Relaxed structures: P-4m2 AlInP2(100) [zincblende (110)] on P-4m2 AlGaAs2(100) [zincblende (110)]

1 cell of AlInP2(100) on 1 of AlGaAs2(100), with [010] along [010]; the film is strained by −0.1% and −0.3% in the plane and +0.2% along its normal. The learned potential PET-MAD placed the film on the substrate, for up to three pairs of terminations. DFT then relaxed up to 6 Å on each side of the interface, with the rest of the substrate held and the rest of the film rigid, and the same atoms of each slab alone.

The strained slab of P-4m2 AlInP2(100) [zincblende (110)] alone (5 Al, 5 In and 10 P atoms), relaxed in r2SCAN+rVV10:
20
Lattice="3.9959 0 0 0 5.6719 0 0 0 32" pbc="T T F"
P 1.998 4.145 6.788
Al 0 5.17 7.465
In 2.002 2.726 8.918
P 0.002 1.181 9.088
P 2.001 4.224 11.009
Al 0.003 5.524 11.067
P 0.002 1.154 13.043
In 1.998 2.71 13.043
P 2.001 4.255 15.048
Al 0.002 5.544 15.047
P 0.002 1.154 17.052
In 1.998 2.71 17.052
P 2.001 4.255 19.057
Al 0.002 5.544 19.056
In 2.003 2.688 21.024
P 0.006 1.126 21.075
P 2.007 4.226 23.068
Al 0.009 5.516 23.118
In 2.002 2.284 24.632
P 0.006 0.954 25.212

The interface (11 Al, 12 As, 6 Ga, 5 In and 10 P atoms), relaxed in r2SCAN+rVV10:
44
Lattice="3.9959 0 0 0 5.6719 0 0 0 56" pbc="T T F"
As 1.995 4.082 6.743
Ga 3.993 5.254 7.435
Al 1.998 2.846 8.875
As 3.994 1.431 8.992
As 2.001 4.216 10.947
Ga 0.004 5.653 10.99
As 0 1.421 12.969
Al 1.998 2.836 12.969
Ga 0 0 14.967
As 1.998 4.251 14.967
As 0 1.421 16.965
Al 1.998 2.836 16.965
Ga 0 0 18.963
As 1.998 4.251 18.963
As 0 1.421 20.96
Al 1.998 2.836 20.96
Ga 0 0 22.958
As 1.998 4.251 22.958
As 0 1.426 24.939
Al 1.998 2.842 24.968
Ga 0.001 5.668 26.914
As 1.998 4.253 26.982
As 0 1.435 28.876
Al 1.998 2.829 28.992
P 1.998 4.029 31.032
In 0 5.573 30.983
P 3.995 1.432 32.998
Al 1.998 2.724 33.018
P 1.997 4.015 35.018
In 3.995 5.562 35.007
P 3.995 1.431 37.018
Al 1.996 2.719 37.017
P 1.996 4.001 39.022
In 3.992 5.557 39.022
P 3.995 1.431 41.027
Al 1.996 2.719 41.026
P 1.996 4.001 43.031
In 3.992 5.557 43.031
Al 1.999 2.698 45.005
P 0.002 1.398 45.067
P 2.003 4.025 46.986
In 0.007 5.567 47.155
Al 1.997 2.34 48.606
P 0.001 1.316 49.285

The strained slab of P-4m2 AlInP2(100) [zincblende (110)] alone (5 Al, 5 In and 10 P atoms), relaxed in r2SCAN+rVV10:
20
Lattice="3.9959 0 0 0 5.6719 0 0 0 32" pbc="T T F"
P 1.992 3.815 6.779
In 3.99 5.156 7.349
P 3.991 1.42 8.925
Al 1.994 2.722 8.875
P 1.994 3.985 10.929
In 3.992 5.544 10.958
P 3.992 1.43 12.945
Al 1.993 2.719 12.944
P 1.994 4.001 14.949
In 3.99 5.557 14.949
P 3.992 1.43 16.954
Al 1.993 2.719 16.953
P 1.994 4.001 18.958
In 3.99 5.557 18.958
Al 1.997 2.697 20.932
P 3.995 1.397 20.994
P 2.001 4.025 22.913
In 0.004 5.566 23.082
Al 1.995 2.339 24.533
P 3.995 1.316 25.212

The interface (11 Al, 12 As, 6 Ga, 5 In and 10 P atoms), relaxed in r2SCAN+rVV10:
44
Lattice="3.9959 0 0 0 5.6719 0 0 0 56" pbc="T T F"
As 3.987 1.241 6.85
Al 1.989 2.427 7.507
Ga 0 0.022 8.998
As 1.997 4.26 9.089
As 3.993 1.405 11.064
Al 1.996 2.828 11.09
Ga 0 0 13.075
As 1.998 4.251 13.075
As 0 1.421 15.073
Al 1.998 2.836 15.073
Ga 0 0 17.071
As 1.998 4.251 17.071
As 0 1.421 19.069
Al 1.998 2.836 19.069
Ga 0 0 21.067
As 1.998 4.251 21.067
As 0 1.421 23.065
Al 1.998 2.836 23.065
As 1.998 4.25 25.065
Ga 0.001 5.669 25.056
As 0.001 1.417 27.049
Al 1.998 2.837 27.068
Ga 0.001 5.668 29.043
As 1.999 4.241 29.083
P 0.001 1.415 30.927
Al 1.999 2.73 31.029
P 1.998 4.003 33.027
In 0 5.554 32.959
P 3.995 1.406 34.988
Al 1.997 2.704 35.016
P 1.997 3.994 37.013
In 3.993 5.55 37.013
P 0 1.423 39.017
Al 1.997 2.712 39.017
P 1.997 3.994 41.022
In 3.993 5.55 41.022
P 0 1.423 43.026
Al 1.997 2.712 43.026
P 2.001 3.966 45.045
In 0.002 5.528 44.994
P 0.006 1.394 47.038
Al 2.004 2.684 47.088
In 0.001 5.124 48.602
P 2.001 3.794 49.181
